Relaxed structures: amorphous Ti49Ba36Nb15 oxide

A learned potential made each cell by melting and quenching, and DFT then relaxed it at 0 K.

A cell of the glass, with its volume free (Ba13Nb6O64Ti18), relaxed in r2SCAN+rVV10:
101
Lattice="11.4318 0 0 0 11.4318 0 0 0 11.4318" pbc="T T T"
Nb 11.211 2.42 0.125
O 6.705 4.513 0.086
O 7.234 8.668 0.173
Nb 4.923 5.249 0.291
O 5.883 1.621 0.394
O 9.545 3.804 0.545
O 2.964 5.811 0.626
O 10.047 1.129 0.834
O 8.71 6.495 0.849
O 5.408 6.958 0.919
O 0.942 8.056 0.984
Ba 7.453 11.056 1.331
Nb 8.214 4.763 1.382
Ba 0.791 10.777 1.572
O 0.544 3.144 1.737
O 3.292 1.768 1.772
Nb 7.085 7.747 1.775
Ti 5.601 2.406 1.935
O 4.785 4.146 2.019
Ba 0.123 5.77 2.027
O 7.32 3.027 2.311
Ba 3.298 8.051 2.271
O 8.798 8.689 2.604
O 6.105 8.945 2.731
Ti 2.134 2.664 2.782
O 7.094 5.99 2.814
O 3.135 10.593 2.995
O 5.582 0.97 3.126
Ba 9.724 2.157 3.13
O 9.169 4.715 3.066
O 2.407 4.523 3.284
O 1.117 1.257 3.48
O 4.588 6.445 3.794
Nb 3.825 0.574 3.938
Ti 4.386 4.756 3.916
O 10.93 10.556 3.873
O 8.386 11.14 4.023
O 1.474 6.757 4.086
O 3.477 2.458 4.217
Nb 9.195 9.471 4.238
Ti 7.684 4.908 4.333
O 11.369 4.311 4.411
O 6.043 4.098 4.682
Ti 0.401 0.227 5.017
Ti 1.729 4.998 5.023
O 10.609 8.234 5.025
O 2.152 9.152 5.24
Ba 5.191 8.71 5.254
O 8.829 3.69 5.433
O 4.687 11.342 5.421
O 10.634 1.535 5.548
Ti 0.841 7.796 5.455
O 7.981 8.726 5.496
O 2.247 0.487 5.606
Ba 7.101 1.424 5.643
O 3.444 4.954 5.606
Ti 10.991 3.321 5.836
O 7.844 6.021 5.756
O 1.412 3.24 6.092
O 0.918 6.104 6.407
O 0.28 10.709 6.604
Ti 2.038 9.956 6.909
O 6.334 10.646 6.982
Ti 2.448 1.732 7.069
Ti 8.642 4.794 7.101
Ti 7.757 7.688 7.124
O 4.224 1.866 7.392
O 6.053 7.38 7.407
O 10.428 4.072 7.462
O 1.206 8.379 7.47
O 3.861 9.554 7.467
Ti 4.71 11.219 7.533
Ba 4.949 4.714 7.626
O 8.309 0.779 7.882
O 7.405 3.846 7.869
O 2.488 0.102 8.068
O 8.704 6.398 8.081
Ti 1.198 6.584 8.261
O 8.123 9.078 8.336
O 1.258 2.365 8.432
O 2.085 4.901 8.511
Ti 7.447 10.849 8.641
Ba 10.857 0.181 8.858
Ti 0.309 3.861 8.913
O 11.225 5.994 9.081
O 5.509 11.259 9.21
O 10.454 2.735 9.751
O 2.241 7.137 9.766
Ba 5.025 8.426 9.79
O 4.656 5.864 9.95
Ba 7.81 2.417 10.066
Ba 9.474 7.897 10.214
O 0.162 9.504 10.175
O 8.161 11.138 10.278
Ti 2.547 5.041 10.435
Ba 3.536 1.053 10.618
O 3.744 3.725 10.716
O 0.9 4.162 10.728
Ti 1.558 8.578 10.804
O 0.994 1.145 11.071
O 2.97 9.613 11.213

A cell of the glass, with its volume free (Ba13Nb6O64Ti18), relaxed in r2SCAN+rVV10:
101
Lattice="11.4576 0 0 0 11.4576 0 0 0 11.4576" pbc="T T T"
Ba 9.847 8.151 0.097
Ti 4.048 10.348 0.125
O 1.711 4.258 0.282
O 5.033 5.936 0.338
Ti 3.687 4.651 0.481
O 3.856 8.448 0.564
O 7.93 10.222 0.667
Ti 0.99 2.622 0.812
O 11.114 5.965 1.269
O 2.56 10.296 1.346
O 8.513 5.025 1.389
O 5.322 10.637 1.46
O 2.241 1.712 1.58
Ti 10.173 4.453 1.621
O 2.303 6.509 1.887
Nb 2.228 8.494 1.949
O 8.124 7.726 2.043
O 10.949 2.504 2.091
Ti 7.126 9.16 2.061
O 3.9 4.466 2.253
O 0.465 8.808 2.413
Ba 7.925 1.133 2.477
Ba 6.296 5.758 2.622
Ba 0.7 11.406 2.759
O 5.632 8.568 2.986
O 1.229 4.174 3.059
Ti 4.861 10.659 3.413
O 7.89 10.067 3.451
Ba 3.804 2.31 3.552
O 10.01 4.458 3.592
O 3.1 8.589 3.642
O 5.794 0.687 3.743
O 7.332 3.479 3.729
Nb 2.425 5.614 3.677
Ba 10.271 7.193 3.785
O 3.257 11.269 3.811
Ti 11.454 3.182 3.935
O 4.143 6.207 4.395
O 1.118 1.799 4.542
O 9.698 2.011 4.558
O 1.212 6.52 4.632
Ti 8.615 3.653 4.849
Ti 4.653 7.975 4.76
O 6.398 7.331 5.138
Ti 7.325 9.4 5.122
O 5.368 9.857 5.107
O 2.712 4.193 5.188
O 11.117 10.935 5.424
O 8.701 5.443 5.605
O 8.738 8.211 5.596
O 11.34 3.439 5.9
Nb 10.812 1.168 6.058
Ba 2.339 10.388 6.134
O 7.878 10.704 6.059
Nb 1.948 2.871 6.368
Ti 7.711 6.776 6.382
O 3.48 1.832 6.469
O 7.769 2.975 6.454
O 4.013 8.084 6.507
Ba 6.01 0.75 6.718
O 0.95 1.285 7.19
O 6.576 5.396 7.401
O 9.708 0.965 7.457
Ba 3.864 5.666 7.473
O 6.593 8.399 7.549
Ba 9.633 9.697 7.705
Ba 10.761 5.202 7.805
O 4.364 10.501 7.838
Ti 7.244 3.808 7.947
O 1.944 3.889 7.905
O 8.757 7.011 7.957
O 0.922 9.05 7.995
Ti 4.767 8.849 8.167
O 5.983 2.678 8.758
O 7.528 11.356 9.012
O 8.684 3.942 9.051
Ti 7.357 7.486 9.15
O 3.27 8.154 9.177
O 5.521 7.014 9.346
Ba 2.766 1.558 9.389
Nb 1.342 9.256 9.772
O 7.95 8.979 9.898
Ba 9.768 1.392 9.968
O 0.013 6.17 9.993
O 11.154 10.027 10.176
O 2.583 10.597 10.201
O 5.353 9.49 10.306
O 2.917 5.939 10.534
O 8.119 6.326 10.465
O 5.02 0.492 10.612
Ti 5.89 2.268 10.592
Nb 6.845 10.766 10.56
Ti 4.247 7.233 10.666
O 0.641 1.694 10.81
Ti 8.367 4.61 10.949
O 4.295 3.108 11.107
O 6.849 3.718 11.234
O 7.301 1.18 11.313
Ti 1.075 6.076 11.34
O 10.015 3.712 11.364
O 1.274 8.018 11.357

A cell of the glass, with its volume free (Ba14Nb4O62Ti19), relaxed in r2SCAN+rVV10:
99
Lattice="11.4444 0 0 0 11.4444 0 0 0 11.4444" pbc="T T T"
O 3.952 9.252 0.078
O 2.505 5.991 0.434
O 11.269 5.441 0.569
O 9.264 3.436 0.968
Ti 5.372 8.788 1
O 5.252 6.793 1.064
Ba 7.742 5.881 1.288
O 10.895 0.061 1.451
O 0.785 2.774 1.505
Ti 10.868 4.1 1.731
O 0.361 7.756 1.659
Ba 1.892 9.949 1.682
O 5.643 10.741 1.686
O 7.972 1.432 1.815
Ba 8.671 10.147 1.85
Ti 1.421 6.279 1.924
Ba 5.266 2.236 1.959
Ti 0.099 1.332 2.496
O 4.06 4.474 2.629
Ti 4.438 6.19 2.58
O 7.597 7.951 2.727
Ti 8.49 2.83 2.902
O 7.036 3.837 2.874
O 9.548 4.784 3.003
O 0.629 5.048 3.043
O 2.749 6.91 3.001
O 5.019 8.65 2.971
O 10.371 2.396 3.351
Ti 5.181 10.551 3.475
O 3.453 10.909 3.588
O 1.187 0.722 3.779
O 5.695 0.863 4.015
O 5.625 6.382 4.053
Ti 6.535 8.023 4.105
O 7.425 10.418 4.127
Ba 2.295 3.357 4.348
O 1.517 9.225 4.339
O 10.091 9.818 4.335
Ti 10.519 5.33 4.535
O 8.105 2.079 4.734
O 10.862 7.049 4.853
Ti 2.099 10.845 5.113
Ti 7.136 0.592 5.152
O 5.51 9.466 5.327
Ti 8.748 9.635 5.415
O 0.069 4.13 5.548
Ba 6.63 4.419 5.491
O 7.834 7.895 5.468
O 9.005 5.307 5.605
Ba 3.286 7.501 5.649
Ti 0.124 8.803 5.57
O 2.728 1.164 5.937
O 4.327 3.358 6.007
O 0.604 10.687 6.183
Ba 10.589 1.387 6.267
O 3.247 10.004 6.411
O 8.418 11.195 6.377
O 5.8 0.654 6.551
O 2.317 5.116 6.612
Ti 9.213 6.87 6.673
O 1.081 8.057 6.793
O 9.841 8.719 6.771
Ti 5.06 10.347 6.92
O 4.982 5.841 7.034
Nb 4.022 1.692 7.144
Ti 0.492 4.706 7.346
Ti 3.84 4.568 7.428
O 10.642 5.933 7.614
O 8.126 6.687 8.02
O 11.268 3.234 8.069
O 3.025 2.817 8.217
O 5.679 3.062 8.161
O 5.963 9.583 8.226
O 4.047 0.161 8.292
Ba 1.713 9.836 8.631
O 3.276 7.524 8.931
O 10.708 10.993 8.962
O 1.371 5.068 9.133
Ba 8.672 9.426 9.072
Ba 5.857 7.142 9.283
Ba 9.351 4.606 9.51
O 4.068 4.956 9.526
Nb 5.573 3.542 9.937
Nb 2.501 6.249 9.956
O 0.888 7.522 10.104
Ba 1.609 2.635 10.363
O 6.735 4.91 10.436
Ba 5.622 11.272 10.377
O 7.152 2.303 10.516
O 10.331 1.86 10.629
Ti 10.868 0.01 10.662
O 1.226 0.068 10.799
O 9.329 6.954 10.781
O 4.449 2.454 10.962
O 8.621 11.411 10.979
O 10.584 9.401 11.199
Nb 10.955 7.6 11.328
O 6.746 8.916 11.278
Ti 8.619 1.714 11.436

A cell of the glass, with its volume free (Ba13Nb6O64Ti18), relaxed in r2SCAN+rVV10:
101
Lattice="11.5506 0 0 0 11.5506 0 0 0 11.5506" pbc="T T T"
O 8.062 10.873 0.03
O 2.338 4.721 0.152
O 0.661 2.47 0.293
Ti 8.164 2.607 0.327
O 9.964 8.837 0.343
O 4.759 0.129 0.469
O 4.453 6.142 0.506
O 7.014 7.411 0.493
O 0.823 8.706 0.702
O 11.067 11.454 0.677
O 7.709 4.228 0.793
O 2.436 10.921 0.919
O 3.461 2.42 1.203
Ti 1.838 3.379 1.282
Ti 11.229 9.883 1.51
O 4.644 8.796 1.554
Ti 3.392 0.578 1.794
O 8.578 1.677 1.88
Ba 2.541 7.248 1.903
Ba 5.345 4.231 1.982
Ba 9.044 6.998 2.15
O 9.511 9.902 2.581
O 6.823 11.07 2.564
Ti 5.756 9.531 2.744
O 1.544 4.459 2.787
Nb 8.846 0.033 2.863
O 1.888 1.244 2.875
O 10.326 4.86 2.892
O 6.99 8.267 3.129
O 11.501 7.345 3.236
O 0.595 10.04 3.222
O 4.368 11.293 3.187
O 4.333 6.059 3.572
O 10.448 0.61 3.651
Ti 0.215 5.478 3.651
O 5.599 2.245 3.89
Ti 0.85 0.374 4.037
Nb 5.958 0.517 4.234
O 2.974 8.574 4.31
Ti 0.966 8.476 4.388
Ba 9.637 3.047 4.504
O 7.913 0.448 4.59
O 5.509 9.546 4.596
O 1.711 6.559 4.833
O 8.127 6.582 4.833
Ti 3.649 6.662 5.026
Nb 6.862 7.855 5.059
O 2.147 11.101 5.082
O 0.671 1.787 5.266
Ti 3.684 10.121 5.253
O 11.339 4.938 5.374
O 4.976 0.199 5.772
Ba 3.376 2.379 5.754
O 0.13 8.758 5.846
O 5.329 7.126 5.976
O 3.347 5.149 6.104
O 7.926 4.204 6.317
O 7.714 8.859 6.324
Ti 1.377 5.194 6.46
Ba 9.956 7.056 6.819
O 3.548 9.389 6.805
O 11.267 11.452 7.063
Nb 0.487 1.557 7.24
O 10.181 2.506 7.187
Ba 8.826 11.129 7.225
O 1.309 3.544 7.281
O 2.215 0.97 7.547
O 0.815 6.299 7.638
O 7.663 1.743 7.7
Ba 5.397 5.094 7.726
Nb 8.692 3.529 7.783
Ba 1.343 9.741 8.109
O 4.944 2.522 8.264
Ba 5.622 9.285 8.266
O 9.597 5.046 8.455
Ti 6.45 1.988 9.004
O 7.282 3.751 9.208
O 3.303 4.933 9.176
O 6.271 0.09 9.281
O 0.398 1.658 9.344
O 8.174 9.161 9.267
O 10.822 8.66 9.471
Ba 0.275 4.466 9.719
O 5.213 6.911 9.744
O 3.216 10.743 9.735
O 10.017 11.43 9.745
Ba 3.033 1.79 9.882
Ba 8.112 5.997 10.314
O 1.437 6.789 10.342
Ti 9.294 9.845 10.413
Nb 3.235 6.174 10.481
Ti 10.913 1.191 10.762
O 9.627 2.519 10.753
O 5.601 9.609 10.84
Ti 11.383 7.733 10.925
O 3.368 8.252 10.93
O 6.678 1.831 11.07
Ti 6.417 11.351 11.079
O 10.464 6.25 11.274
Ti 3.663 10.063 11.258
Ti 5.424 7.76 11.491

A cell of the glass, with its volume free (Ba13Nb6O64Ti18), relaxed in r2SCAN+rVV10:
101
Lattice="11.4612 0 0 0 11.4612 0 0 0 11.4612" pbc="T T T"
Ba 10.312 6.526 0.091
O 3.092 0.626 0.151
O 0.725 10.39 0.239
Ba 9.373 10.444 0.239
O 3.215 3.632 0.285
O 6.392 3.018 0.399
O 8.892 2.01 0.458
O 1.517 5.891 0.48
O 0.316 1.431 0.77
Nb 4.676 10.737 0.921
Ti 7.749 4.238 1.064
Ti 6.957 1.463 1.194
O 4.003 7.266 1.156
Ti 6.557 7.544 1.321
Ti 1.537 11.455 1.341
O 6.619 5.593 1.353
O 8.294 7.827 1.379
O 6.095 9.583 1.673
O 3.102 10.22 1.801
Nb 2.539 6.613 1.93
O 9.321 4.598 2.05
O 1.14 7.965 2.076
O 8.033 0.152 2.244
O 5.515 0.681 2.263
Ba 0.901 3.517 2.271
O 7.416 2.888 2.603
O 2.307 1.374 2.864
O 2.976 5.07 2.96
O 0.78 10.712 3.051
O 6.041 7.282 3.213
Ba 4.606 2.962 3.29
Nb 6.785 10.643 3.394
Ti 9.033 3.303 3.518
O 10.514 2.332 3.585
Ti 1.286 8.984 3.704
Ba 8.871 7.094 3.868
O 2.87 7.431 3.898
O 8.08 9.551 4.009
O 5.127 9.739 4.078
Ti 4.725 7.979 4.169
Nb 2.253 0.35 4.483
O 0.52 5.477 4.501
O 11.346 8.594 4.643
Ba 9.98 11.318 4.638
O 9.211 4.724 4.702
Ti 2.227 5.444 4.78
O 6.762 0.338 4.938
O 2.478 9.935 4.907
O 8.427 2.519 5.19
O 2.463 3.71 5.164
O 3.759 1.024 5.287
O 5.995 3.336 5.63
O 0.918 0.782 5.666
O 7.283 5.993 5.783
O 5.048 7.634 5.906
Ba 11.376 3.142 6.048
Ti 6.837 1.85 6.088
Ti 8.107 4.312 6.193
O 2.328 6.125 6.537
Ba 4.768 10.334 6.562
Ba 11.217 6.885 6.915
O 10.002 0.859 7.105
Ti 6.202 6.586 7.121
Ba 3.866 3.116 7.234
O 9.593 4.728 7.193
O 9.664 9.055 7.355
O 5.739 1.205 7.452
O 7.906 2.705 7.505
O 4.737 5.622 7.686
Nb 3.15 6.922 8.088
O 7.183 5.086 8.168
O 6.975 7.913 8.151
O 1.765 8.209 8.214
Ba 0.139 10.527 8.187
Ti 9.138 1.612 8.446
O 4.456 8.169 8.603
Ti 8.945 8.465 8.869
Ti 8.783 4.877 8.965
O 5.518 10.597 8.958
O 9.307 6.607 9.07
O 0.399 5.461 9.168
O 7.826 0.694 9.301
Ti 6.027 0.785 9.318
O 9.83 3.16 9.301
O 1.947 2.98 9.475
O 4.69 2.216 9.669
O 2.932 5.923 9.659
Ti 6.023 8.838 9.664
O 10.498 0.794 9.835
O 10.373 8.837 9.951
O 7.737 9.447 9.968
Ti 1.445 4.688 10.269
Ba 5.369 5.033 10.422
Ti 3.182 2.25 10.69
O 8.338 4.764 10.823
Ba 2.221 8.596 10.853
Nb 10.5 2.263 11.041
O 6.15 7.514 10.956
O 4.588 9.593 10.961
O 6.096 0.427 11.308
O 11.425 3.927 11.324
